Relaxed crystal structures

Nb9VO25 (I-4), relaxed in r2SCAN:
{"group": "I-4", "cell": {"a": 15.79, "c": 3.818}, "sites": [["Nb", "2a", 0, 0, 0], ["Nb", "8g", 0.106, 0.2183, 0.0002], ["Nb", "8g", 0.1161, 0.6752, 0.992], ["V", "2c", 0, 0.5, 0.25], ["O", "2b", 0, 0, 0.5], ["O", "8g", 0.012, 0.7204, 0.9924], ["O", "8g", 0.0515, 0.116, 0.0013], ["O", "8g", 0.055, 0.4271, 0.4894], ["O", "8g", 0.112, 0.2513, 0.4979], ["O", "8g", 0.1473, 0.6584, 0.5012], ["O", "8g", 0.1764, 0.783, 0.0076]]}

NaNb2O4(AsO4) (P21/c), relaxed in r2SCAN:
{"group": "P2_1/c", "cell": {"a": 4.904, "b": 8.568, "c": 15.104, "beta": 100.26}, "sites": [["Na", "4e", 0.0379, 0.0213, 0.1185], ["Nb", "4e", 0.0434, 0.0725, 0.6397], ["Nb", "4e", 0.4457, 0.2085, 0.4812], ["As", "4e", 0.3913, 0.7382, 0.2338], ["O", "4e", 0.1538, 0.1088, 0.3904], ["O", "4e", 0.1762, 0.6218, 0.7578], ["O", "4e", 0.199, 0.716, 0.9326], ["O", "4e", 0.2728, 0.5565, 0.2462], ["O", "4e", 0.2716, 0.123, 0.0033], ["O", "4e", 0.2939, 0.2434, 0.2014], ["O", "4e", 0.3116, 0.0478, 0.562], ["O", "4e", 0.395, 0.7172, 0.6243]]}

NbO(AsO4) (P4/n), relaxed in r2SCANh:
{"group": "P4/n", "origin": 2, "cell": {"a": 6.555, "c": 4.083}, "sites": [["Nb", "2c", 0.25, 0.25, 0.2058], ["As", "2b", 0.25, 0.75, 0.5], ["O", "2c", 0.25, 0.25, 0.7759], ["O", "8g", 0.3007, 0.5462, 0.2687]]}

Sr3LaNb3O12 (R3), relaxed in r2SCAN:
{"group": "R3", "cell": {"a": 5.673, "c": 27.304}, "sites": [["Sr", "3a", 0, 0, 0], ["Sr", "3a", 0, 0, 0.145], ["Sr", "3a", 0, 0, 0.4266], ["La", "3a", 0, 0, 0.5721], ["Nb", "3a", 0, 0, 0.287], ["Nb", "3a", 0, 0, 0.7101], ["Nb", "3a", 0, 0, 0.8619], ["O", "9b", 0.0002, 0.4361, 0.5783], ["O", "9b", 0.0019, 0.4358, 0.4064], ["O", "9b", 0.0042, 0.5666, 0.1663], ["O", "9b", 0.1161, 0.7796, 0.3236]]}

InNb3O9 (P21/c), relaxed in r2SCAN:
{"group": "P2_1/c", "cell": {"a": 7.679, "b": 5.266, "c": 16.682, "beta": 90.21}, "sites": [["In", "4e", 0.2548, 0.98, 0.3508], ["Nb", "2c", 0, 0.5, 0], ["Nb", "2d", 0.5, 0.5, 0], ["Nb", "4e", 1.0016, 0.4876, 0.3333], ["Nb", "4e", 0.5263, 0.5011, 0.3343], ["O", "4e", 0.2468, 0.1052, 0.1611], ["O", "4e", 0.25, 0.0936, 0.4925], ["O", "4e", 0.2457, 0.1289, 0.8249], ["O", "4e", 0.0424, 0.7301, 0.0926], ["O", "4e", 0.062, 0.744, 0.4185], ["O", "4e", 0.0659, 0.6757, 0.7669], ["O", "4e", 0.4629, 0.7231, 0.0949], ["O", "4e", 0.4377, 0.7375, 0.4202], ["O", "4e", 0.4408, 0.678, 0.7674]]}

InNb3O9 (P21), relaxed in r2SCAN:
{"group": "P2_1", "cell": {"a": 7.75, "b": 5.25, "c": 16.685, "beta": 90.27}, "sites": [["In", "2a", 0.254, 0.98, 0.0976], ["In", "2a", 0.7427, 0.0231, 0.4011], ["Nb", "2a", 0.0231, 0.4893, 0.7508], ["Nb", "2a", 0.5237, 0.5165, 0.7488], ["Nb", "2a", 0.0039, 0.4879, 0.084], ["Nb", "2a", 0.9981, 0.5127, 0.4159], ["Nb", "2a", 0.5311, 0.5088, 0.0856], ["Nb", "2a", 0.4721, 0.5012, 0.4154], ["O", "2a", 0.2445, 0.1117, 0.9111], ["O", "2a", 0.7515, 0.8967, 0.5891], ["O", "2a", 0.2489, 0.1054, 0.2447], ["O", "2a", 0.7491, 0.9003, 0.2562], ["O", "2a", 0.2423, 0.1313, 0.5754], ["O", "2a", 0.7554, 0.8729, 0.9241], ["O", "2a", 0.0438, 0.7377, 0.8408], ["O", "2a", 0.9561, 0.2636, 0.66], ["O", "2a", 0.0666, 0.755, 0.1666], ["O", "2a", 0.9381, 0.251, 0.3325], ["O", "2a", 0.0675, 0.6775, 0.5159], ["O", "2a", 0.9341, 0.3231, 0.9851], ["O", "2a", 0.4613, 0.7355, 0.8424], ["O", "2a", 0.5353, 0.2796, 0.6553], ["O", "2a", 0.4372, 0.7488, 0.1693], ["O", "2a", 0.5665, 0.2622, 0.3309], ["O", "2a", 0.4424, 0.6824, 0.5164], ["O", "2a", 0.5587, 0.3248, 0.9841]]}
